Relaxed surfaces of YPdAl (Pnma)

Miller indices refer to the conventional cell with roughly a = 7.0 Å, b = 4.5 Å, c = 7.7 Å. A slab's termination, or an adsorbate's site, needn't be the most stable one. Unless it was free, the lattice is the bulk crystal's, which may come from another functional.

A (010) slab (8 Al, 8 Pd and 8 Y atoms), relaxed in RPBE:
24
Lattice="7.0343 0 0 0 7.8049 0 0 0 22.0481" pbc="T T F"
Y 0.104 1.319 7.725
Y 3.621 2.583 7.725
Al 0.879 4.351 7.687
Al 4.396 7.356 7.687
Pd 5.397 4.931 7.793
Pd 1.88 6.776 7.793
Al 2.415 0.529 9.856
Pd 5.058 0.888 9.91
Pd 1.541 3.015 9.91
Al 5.932 3.373 9.856
Y 3.301 5.361 9.943
Y 6.818 6.347 9.943
Y 0.216 1.458 12.105
Y 3.734 2.444 12.105
Pd 5.493 4.79 12.138
Pd 1.976 6.917 12.138
Al 1.102 4.432 12.192
Al 4.619 7.276 12.192
Pd 5.155 1.029 14.256
Pd 1.638 2.874 14.256
Y 3.413 5.222 14.323
Y 6.93 6.486 14.323
Al 2.638 0.449 14.361
Al 6.156 3.454 14.361

A (010) slab with CO added as an adsorbate (8 Al, 1 C, 1 O, 8 Pd and 8 Y atoms), relaxed in RPBE with the first 12 atoms held:
26
Lattice="7.0343 0 0 0 7.8049 0 0 0 22.0481" pbc="T T F"
Al 0.879 4.351 6.437
Al 4.396 7.356 6.437
Y 0.104 1.319 6.475
Y 3.621 2.583 6.475
Pd 5.397 4.931 6.543
Pd 1.88 6.776 6.543
Al 2.415 0.529 8.606
Al 5.932 3.373 8.606
Pd 5.058 0.888 8.66
Pd 1.541 3.015 8.66
Y 3.301 5.361 8.693
Y 6.818 6.347 8.693
Y 0.253 1.438 10.845
Y 3.767 2.478 10.807
Pd 5.536 4.819 10.851
Pd 2.011 6.918 10.893
Al 1.159 4.455 10.967
Al 4.602 7.235 11.083
Al 6.328 3.533 12.933
Pd 5.164 1.346 13.021
Pd 1.702 2.753 13.006
Al 2.618 0.364 13.072
Y 3.465 5.118 13.226
Y 6.779 6.544 13.191
C 4.346 7.266 13.53
O 4.953 6.43 14.461

A (010) slab with CO added as an adsorbate (8 Al, 1 C, 1 O, 8 Pd and 8 Y atoms), relaxed in RPBE with the first 12 atoms held:
26
Lattice="7.0343 0 0 0 7.8049 0 0 0 22.0481" pbc="T T F"
Al 0.879 4.351 6.437
Al 4.396 7.356 6.437
Y 0.104 1.319 6.475
Y 3.621 2.583 6.475
Pd 5.397 4.931 6.543
Pd 1.88 6.776 6.543
Al 2.415 0.529 8.606
Al 5.932 3.373 8.606
Pd 5.058 0.888 8.66
Pd 1.541 3.015 8.66
Y 3.301 5.361 8.693
Y 6.818 6.347 8.693
Y 0.201 1.432 10.843
Y 3.736 2.474 10.82
Al 1.092 4.434 10.946
Pd 5.517 4.806 10.927
Pd 1.956 6.886 10.872
Al 4.597 7.264 10.941
Al 2.578 0.44 13.033
Pd 5.064 1.073 12.954
Pd 1.65 2.852 12.951
Al 6.175 3.382 13.091
Y 3.429 5.222 13.225
Y 6.907 6.502 13.281
C 5.567 4.756 14.22
O 5.184 5.909 14.727
